Relaxed structures from a DFT study of cyclo[CH(SiH3)CHCHCHCH] adsorbed on Si-terminated MnP-type RhSi(011) (axes b < a < c)

They can include metastable forms and reference structures, such as a clean host or a free molecule. Learned potentials proposed many of the starting structures, and made any amorphous part.

A slab (C5H8Rh48Si49), relaxed in rev-vdW-DF2 with the first 48 atoms held:
110
Lattice="13.2151 0 0 -5.5688 11.9845 0 0 0 25" pbc="T T F"
Si 12.645 1.027 6
Si 5.431 1.414 6
Si 7.949 4.023 6
Si 0.735 4.41 6
Si 3.253 7.019 6
Si 9.255 7.406 6
Si -1.443 10.016 6
Si 4.559 10.403 6
Rh 10.353 0.718 6.726
Rh 1.421 2.201 6.726
Rh 5.657 3.714 6.726
Rh 9.94 5.197 6.726
Rh 0.961 6.71 6.726
Rh 5.244 8.194 6.726
Rh -3.735 9.707 6.726
Rh 0.548 11.19 6.726
Rh 3.475 0.243 6.992
Rh 7.711 1.756 6.992
Rh -1.221 3.239 6.992
Rh 3.015 4.752 6.992
Rh 7.298 6.235 6.992
Rh -1.681 7.748 6.992
Rh 2.602 9.231 6.992
Rh 6.838 10.744 6.992
Si 3.701 2.543 7.718
Si 9.702 2.93 7.718
Si -0.995 5.539 7.718
Si 5.006 5.926 7.718
Si 7.524 8.535 7.718
Si 0.31 8.922 7.718
Si 2.828 11.531 7.718
Si -4.386 11.918 7.718
Si 0.161 2.173 8.795
Si 6.162 2.559 8.795
Si 8.68 5.169 8.795
Si 1.466 5.556 8.795
Si 3.984 8.165 8.795
Si -3.23 8.552 8.795
Si -0.712 11.161 8.795
Si 5.289 11.548 8.795
Rh 6.848 0.35 9.521
Rh 11.084 1.863 9.521
Rh 2.152 3.346 9.521
Rh 6.388 4.859 9.521
Rh -2.544 6.343 9.521
Rh 1.692 7.856 9.521
Rh 5.975 9.339 9.521
Rh -3.004 10.852 9.521
Rh 4.224 1.395 9.736
Rh 8.447 2.925 9.742
Rh -0.463 4.405 9.749
Rh 3.743 5.92 9.726
Rh 8.049 7.392 9.742
Rh 3.348 10.379 9.729
Rh 7.57 11.915 9.733
Rh -0.954 8.896 9.776
Si 8.252 9.706 10.438
Si 9.126 0.708 10.488
Si 1.938 1.077 10.48
Si 4.438 3.705 10.467
Si 10.462 4.071 10.511
Si -0.252 6.704 10.514
Si 5.75 7.071 10.475
Si 1.07 10.058 10.491
Si 0.899 3.422 11.635
Si 9.449 6.376 11.614
Si -2.379 9.802 11.622
Si 5.628 0.45 11.676
Si 11.692 0.789 11.663
Si 7.028 3.785 11.674
Si 2.243 6.804 11.673
Si 4.722 9.444 11.657
Rh 3.006 4.563 12.214
Rh 6.839 10.546 12.226
Rh 3.32 0.163 12.273
Rh 7.721 1.572 12.279
Rh -1.408 3.13 12.261
Rh 7.135 6.159 12.26
Rh 2.441 9.148 12.268
Rh -1.753 7.605 12.44
Rh 0.714 1.157 12.496
Rh 5.016 2.632 12.49
Rh 9.253 4.173 12.526
Rh 0.29 5.546 12.495
Rh 4.513 7.142 12.481
Rh 8.802 8.618 12.499
Rh -0.161 10.134 12.485
Rh 4.148 11.618 12.501
Si 2.717 2.337 13.029
Si 5.237 4.939 13.012
Si 6.497 8.324 13.039
Si -4.161 10.933 13.027
Si 9.948 1.937 13.088
Si 1.842 11.304 13.057
H -3.201 7.593 13.333
Si 0.573 7.931 13.288
Si -1.96 5.282 13.383
H 2.116 5.506 14.683
H 0.187 3.757 14.832
C 1.059 5.768 14.75
Si -2.049 8.192 14.81
C 0.04 4.837 14.861
C 0.587 7.164 15.074
H -1.698 9.624 15.091
C -1.277 5.487 15.208
H -3.396 7.974 15.444
C -0.867 6.946 15.592
H 1.227 7.697 15.791
H -1.852 4.966 15.986
H -0.885 7.05 16.692

A slab (C5H8Rh48Si49), relaxed in rev-vdW-DF2 with the first 48 atoms held:
110
Lattice="13.2151 0 0 -5.5688 11.9845 0 0 0 25" pbc="T T F"
Si 12.645 1.027 6
Si 5.431 1.414 6
Si 7.949 4.023 6
Si 0.735 4.41 6
Si 3.253 7.019 6
Si 9.255 7.406 6
Si -1.443 10.016 6
Si 4.559 10.403 6
Rh 10.353 0.718 6.726
Rh 1.421 2.201 6.726
Rh 5.657 3.714 6.726
Rh 9.94 5.197 6.726
Rh 0.961 6.71 6.726
Rh 5.244 8.194 6.726
Rh -3.735 9.707 6.726
Rh 0.548 11.19 6.726
Rh 3.475 0.243 6.992
Rh 7.711 1.756 6.992
Rh -1.221 3.239 6.992
Rh 3.015 4.752 6.992
Rh 7.298 6.235 6.992
Rh -1.681 7.748 6.992
Rh 2.602 9.231 6.992
Rh 6.838 10.744 6.992
Si 3.701 2.543 7.718
Si 9.702 2.93 7.718
Si -0.995 5.539 7.718
Si 5.006 5.926 7.718
Si 7.524 8.535 7.718
Si 0.31 8.922 7.718
Si 2.828 11.531 7.718
Si -4.386 11.918 7.718
Si 0.161 2.173 8.795
Si 6.162 2.559 8.795
Si 8.68 5.169 8.795
Si 1.466 5.556 8.795
Si 3.984 8.165 8.795
Si -3.23 8.552 8.795
Si -0.712 11.161 8.795
Si 5.289 11.548 8.795
Rh 6.848 0.35 9.521
Rh 11.084 1.863 9.521
Rh 2.152 3.346 9.521
Rh 6.388 4.859 9.521
Rh -2.544 6.343 9.521
Rh 1.692 7.856 9.521
Rh 5.975 9.339 9.521
Rh -3.004 10.852 9.521
Rh 4.222 1.393 9.732
Rh 8.45 2.926 9.742
Rh 3.746 5.911 9.736
Rh 8.056 7.385 9.731
Rh 3.353 10.382 9.737
Rh 7.569 11.915 9.736
Rh -0.456 4.428 9.784
Rh -0.956 8.902 9.769
Si 8.24 9.703 10.447
Si 9.128 0.711 10.489
Si 1.937 1.066 10.472
Si 4.452 3.694 10.456
Si 10.472 4.061 10.526
Si -0.272 6.729 10.533
Si 5.758 7.072 10.466
Si 1.087 10.055 10.474
Si 0.867 3.379 11.598
Si 2.25 6.799 11.649
Si -2.395 9.78 11.607
Si 5.627 0.453 11.67
Si 11.683 0.794 11.672
Si 7.02 3.775 11.67
Si 9.496 6.377 11.67
Si 4.715 9.438 11.666
Rh 2.967 4.547 12.228
Rh 7.141 6.142 12.244
Rh 6.828 10.549 12.243
Rh 3.32 0.137 12.256
Rh 7.71 1.568 12.275
Rh -1.4 3.119 12.335
Rh 2.424 9.121 12.279
Rh -1.719 7.623 12.373
Rh 8.821 8.595 12.431
Rh -0.157 10.134 12.431
Rh 0.716 1.137 12.495
Rh 5.001 2.63 12.489
Rh 9.241 4.151 12.511
Rh 4.514 7.129 12.465
Rh 4.131 11.609 12.499
Rh 0.308 5.537 12.579
Si 2.719 2.297 13.022
Si 5.235 4.932 13.009
Si 6.518 8.311 13.009
Si -4.163 10.903 13.018
Si 9.933 1.921 13.097
Si 1.828 11.293 13.057
Si 0.563 7.919 13.335
Si -1.962 5.259 13.366
H 1.68 4.837 13.456
H 9.586 7.69 14.549
C -2.558 7.458 14.584
C -1.558 8.432 14.603
H -1.766 9.505 14.566
Si 0.692 5.261 15.01
C -2.057 6.128 15.091
C -0.252 7.87 15.114
H 0.547 3.854 15.513
H 1.996 5.79 15.535
C -0.635 6.452 15.64
H 10.494 5.66 15.83
H 0.244 8.508 15.858
H -0.659 6.461 16.745

A slab (C5H8Rh48Si49), relaxed in rev-vdW-DF2 with the first 48 atoms held:
110
Lattice="13.2151 0 0 -5.5688 11.9845 0 0 0 25" pbc="T T F"
Si 12.645 1.027 6
Si 5.431 1.414 6
Si 7.949 4.023 6
Si 0.735 4.41 6
Si 3.253 7.019 6
Si 9.255 7.406 6
Si -1.443 10.016 6
Si 4.559 10.403 6
Rh 10.353 0.718 6.726
Rh 1.421 2.201 6.726
Rh 5.657 3.714 6.726
Rh 9.94 5.197 6.726
Rh 0.961 6.71 6.726
Rh 5.244 8.194 6.726
Rh -3.735 9.707 6.726
Rh 0.548 11.19 6.726
Rh 3.475 0.243 6.992
Rh 7.711 1.756 6.992
Rh -1.221 3.239 6.992
Rh 3.015 4.752 6.992
Rh 7.298 6.235 6.992
Rh -1.681 7.748 6.992
Rh 2.602 9.231 6.992
Rh 6.838 10.744 6.992
Si 3.701 2.543 7.718
Si 9.702 2.93 7.718
Si -0.995 5.539 7.718
Si 5.006 5.926 7.718
Si 7.524 8.535 7.718
Si 0.31 8.922 7.718
Si 2.828 11.531 7.718
Si -4.386 11.918 7.718
Si 0.161 2.173 8.795
Si 6.162 2.559 8.795
Si 8.68 5.169 8.795
Si 1.466 5.556 8.795
Si 3.984 8.165 8.795
Si -3.23 8.552 8.795
Si -0.712 11.161 8.795
Si 5.289 11.548 8.795
Rh 6.848 0.35 9.521
Rh 11.084 1.863 9.521
Rh 2.152 3.346 9.521
Rh 6.388 4.859 9.521
Rh -2.544 6.343 9.521
Rh 1.692 7.856 9.521
Rh 5.975 9.339 9.521
Rh -3.004 10.852 9.521
Rh 4.22 1.394 9.736
Rh 8.445 2.934 9.74
Rh -0.467 4.397 9.704
Rh 3.746 5.918 9.731
Rh 8.054 7.387 9.727
Rh -0.952 8.909 9.733
Rh 3.355 10.39 9.737
Rh 7.568 11.909 9.734
Si 9.124 0.719 10.502
Si 1.907 1.077 10.517
Si 4.427 3.701 10.469
Si 10.441 4.104 10.486
Si -0.282 6.7 10.482
Si 5.756 7.079 10.475
Si 8.26 9.693 10.475
Si 1.055 10.073 10.488
Si 0.923 3.435 11.618
Si 6.997 3.76 11.647
Si 5.627 0.447 11.666
Si 11.675 0.801 11.662
Si 9.498 6.386 11.715
Si 2.317 6.791 11.668
Si 4.74 9.454 11.666
Si -2.372 9.756 11.67
Rh -1.386 3.165 12.145
Rh 3.023 4.569 12.248
Rh 7.139 6.152 12.235
Rh 6.848 10.568 12.244
Rh 3.308 0.166 12.265
Rh 7.714 1.539 12.258
Rh -1.673 7.539 12.272
Rh 2.44 9.156 12.267
Rh 5.023 2.629 12.489
Rh 9.169 4.103 12.502
Rh 0.334 5.599 12.455
Rh 4.545 7.16 12.499
Rh 8.848 8.606 12.485
Rh -0.155 10.149 12.506
Rh 4.16 11.627 12.495
Rh 0.699 1.183 12.629
Si 2.736 2.344 13.035
Si 5.244 4.944 13.027
Si 6.55 8.335 13.024
Si -4.147 10.92 13.045
Si 0.533 7.914 13.054
Si 1.848 11.335 13.085
Si 9.997 1.946 13.274
Si -1.906 5.24 13.271
H -0.223 1.517 14.302
C 9.277 4.744 14.83
H 8.623 5.618 14.833
H 7.777 3.142 14.92
C 8.826 3.438 14.907
H 0.671 3.784 14.95
C 9.968 2.476 15.134
C 10.767 4.839 15.08
Si -0.32 2.719 15.288
C 11.134 3.402 15.587
H 9.745 1.661 15.837
H -2.172 5.62 15.804
H 0.116 2.073 16.572
H 11.077 3.456 16.693

A slab (C5H8Rh48Si49), relaxed in rev-vdW-DF2 with the first 48 atoms held:
110
Lattice="13.2151 0 0 -5.5688 11.9845 0 0 0 25" pbc="T T F"
Si 12.645 1.027 6
Si 5.431 1.414 6
Si 7.949 4.023 6
Si 0.735 4.41 6
Si 3.253 7.019 6
Si 9.255 7.406 6
Si -1.443 10.016 6
Si 4.559 10.403 6
Rh 10.353 0.718 6.726
Rh 1.421 2.201 6.726
Rh 5.657 3.714 6.726
Rh 9.94 5.197 6.726
Rh 0.961 6.71 6.726
Rh 5.244 8.194 6.726
Rh -3.735 9.707 6.726
Rh 0.548 11.19 6.726
Rh 3.475 0.243 6.992
Rh 7.711 1.756 6.992
Rh -1.221 3.239 6.992
Rh 3.015 4.752 6.992
Rh 7.298 6.235 6.992
Rh -1.681 7.748 6.992
Rh 2.602 9.231 6.992
Rh 6.838 10.744 6.992
Si 3.701 2.543 7.718
Si 9.702 2.93 7.718
Si -0.995 5.539 7.718
Si 5.006 5.926 7.718
Si 7.524 8.535 7.718
Si 0.31 8.922 7.718
Si 2.828 11.531 7.718
Si -4.386 11.918 7.718
Si 0.161 2.173 8.795
Si 6.162 2.559 8.795
Si 8.68 5.169 8.795
Si 1.466 5.556 8.795
Si 3.984 8.165 8.795
Si -3.23 8.552 8.795
Si -0.712 11.161 8.795
Si 5.289 11.548 8.795
Rh 6.848 0.35 9.521
Rh 11.084 1.863 9.521
Rh 2.152 3.346 9.521
Rh 6.388 4.859 9.521
Rh -2.544 6.343 9.521
Rh 1.692 7.856 9.521
Rh 5.975 9.339 9.521
Rh -3.004 10.852 9.521
Rh 4.226 1.401 9.736
Rh 8.438 2.921 9.729
Rh -0.469 4.391 9.731
Rh 3.747 5.931 9.745
Rh 8.053 7.391 9.704
Rh -0.952 8.913 9.73
Rh 3.357 10.382 9.725
Rh 7.567 11.906 9.731
Si 9.127 0.706 10.471
Si 1.929 1.084 10.488
Si 4.432 3.713 10.515
Si 10.449 4.074 10.47
Si -0.273 6.698 10.472
Si 5.751 7.094 10.484
Si 8.239 9.694 10.481
Si 1.055 10.076 10.471
Si 9.428 6.44 11.643
Si 2.288 6.745 11.645
Si 5.606 0.474 11.669
Si 11.72 0.766 11.667
Si 0.94 3.445 11.669
Si 6.966 3.805 11.697
Si 4.796 9.38 11.703
Si -2.389 9.784 11.671
Rh 7.716 1.577 12.247
Rh -1.379 3.153 12.243
Rh 7.129 6.163 12.152
Rh -1.685 7.563 12.245
Rh 2.434 9.142 12.222
Rh 3.309 0.166 12.266
Rh 3.015 4.535 12.269
Rh 6.839 10.538 12.257
Rh 0.72 1.161 12.506
Rh 5.028 2.646 12.517
Rh 9.225 4.149 12.484
Rh 0.312 5.623 12.493
Rh 4.459 7.096 12.487
Rh 8.84 8.602 12.466
Rh -0.158 10.153 12.495
Rh 4.149 11.598 12.476
Si 9.941 1.931 13.02
Si -1.996 5.326 13.027
Si 0.536 7.938 13.026
Si 1.848 11.327 13.008
Si 2.719 2.344 13.094
Si -4.172 10.911 13.056
Si 5.315 4.959 13.31
Si 6.59 8.249 13.273
C 4.491 7.79 14.801
H 3.814 8.646 14.78
H 3.03 6.155 14.893
C 4.072 6.475 14.893
H 7.346 6.184 15.14
C 5.97 7.927 15.073
C 5.229 5.545 15.157
C 6.382 6.503 15.58
H 6.216 8.749 15.764
H 5.005 4.731 15.864
Si 6.568 6.52 17.463
H 7.645 7.477 17.859
H 6.909 5.151 17.955
H 5.281 6.954 18.086

A slab (C5H8Rh48Si49), relaxed in rev-vdW-DF2 with the first 48 atoms held:
110
Lattice="13.2151 0 0 -5.5688 11.9845 0 0 0 25" pbc="T T F"
Si 12.645 1.027 6
Si 5.431 1.414 6
Si 7.949 4.023 6
Si 0.735 4.41 6
Si 3.253 7.019 6
Si 9.255 7.406 6
Si -1.443 10.016 6
Si 4.559 10.403 6
Rh 10.353 0.718 6.726
Rh 1.421 2.201 6.726
Rh 5.657 3.714 6.726
Rh 9.94 5.197 6.726
Rh 0.961 6.71 6.726
Rh 5.244 8.194 6.726
Rh -3.735 9.707 6.726
Rh 0.548 11.19 6.726
Rh 3.475 0.243 6.992
Rh 7.711 1.756 6.992
Rh -1.221 3.239 6.992
Rh 3.015 4.752 6.992
Rh 7.298 6.235 6.992
Rh -1.681 7.748 6.992
Rh 2.602 9.231 6.992
Rh 6.838 10.744 6.992
Si 3.701 2.543 7.718
Si 9.702 2.93 7.718
Si -0.995 5.539 7.718
Si 5.006 5.926 7.718
Si 7.524 8.535 7.718
Si 0.31 8.922 7.718
Si 2.828 11.531 7.718
Si -4.386 11.918 7.718
Si 0.161 2.173 8.795
Si 6.162 2.559 8.795
Si 8.68 5.169 8.795
Si 1.466 5.556 8.795
Si 3.984 8.165 8.795
Si -3.23 8.552 8.795
Si -0.712 11.161 8.795
Si 5.289 11.548 8.795
Rh 6.848 0.35 9.521
Rh 11.084 1.863 9.521
Rh 2.152 3.346 9.521
Rh 6.388 4.859 9.521
Rh -2.544 6.343 9.521
Rh 1.692 7.856 9.521
Rh 5.975 9.339 9.521
Rh -3.004 10.852 9.521
Rh 4.222 1.393 9.729
Rh 8.44 2.923 9.729
Rh -0.47 4.391 9.732
Rh 3.75 5.922 9.737
Rh 8.044 7.376 9.718
Rh -0.953 8.92 9.73
Rh 3.359 10.383 9.732
Rh 7.566 11.921 9.697
Si 8.252 9.711 10.431
Si 9.122 0.709 10.47
Si 1.934 1.07 10.491
Si 4.431 3.704 10.491
Si 10.451 4.074 10.478
Si -0.266 6.705 10.475
Si 5.757 7.084 10.513
Si 1.06 10.072 10.476
Si 11.713 0.796 11.648
Si 9.429 6.426 11.649
Si 5.596 0.472 11.669
Si 0.93 3.451 11.679
Si 7.001 3.804 11.672
Si 2.333 6.786 11.674
Si 4.801 9.419 11.72
Si -2.438 9.816 11.721
Rh 6.856 10.575 12.131
Rh 7.71 1.581 12.248
Rh -1.69 7.573 12.237
Rh 3.305 0.163 12.259
Rh -1.376 3.165 12.258
Rh 3.02 4.573 12.269
Rh 7.124 6.167 12.259
Rh 2.453 9.16 12.253
Rh 8.816 8.593 12.365
Rh 0.709 1.141 12.484
Rh 5.018 2.649 12.511
Rh 9.238 4.159 12.501
Rh 0.321 5.641 12.495
Rh 4.55 7.179 12.522
Rh -0.164 10.155 12.489
Rh 4.148 11.621 12.479
Si 9.941 1.94 13.028
Si -1.979 5.343 13.035
Si 0.545 7.95 13.018
Si 1.84 11.332 13.021
Si 2.706 2.314 13.067
Si 5.25 4.96 13.081
Si 6.587 8.367 13.306
Si -4.225 10.883 13.303
H 9.04 8.308 14.691
C 6.904 8.766 15.202
C -4.496 10.454 15.207
C 8.448 8.93 15.404
C 6.396 10.137 15.495
C 7.387 11.057 15.514
H 5.336 10.362 15.628
H 12.806 0.145 15.659
H 6.446 7.971 15.813
H -3.66 10.855 15.804
Si 8.979 8.331 17.123
H 8.681 6.872 17.246
H -2.768 8.555 17.291
H 8.243 9.074 18.188
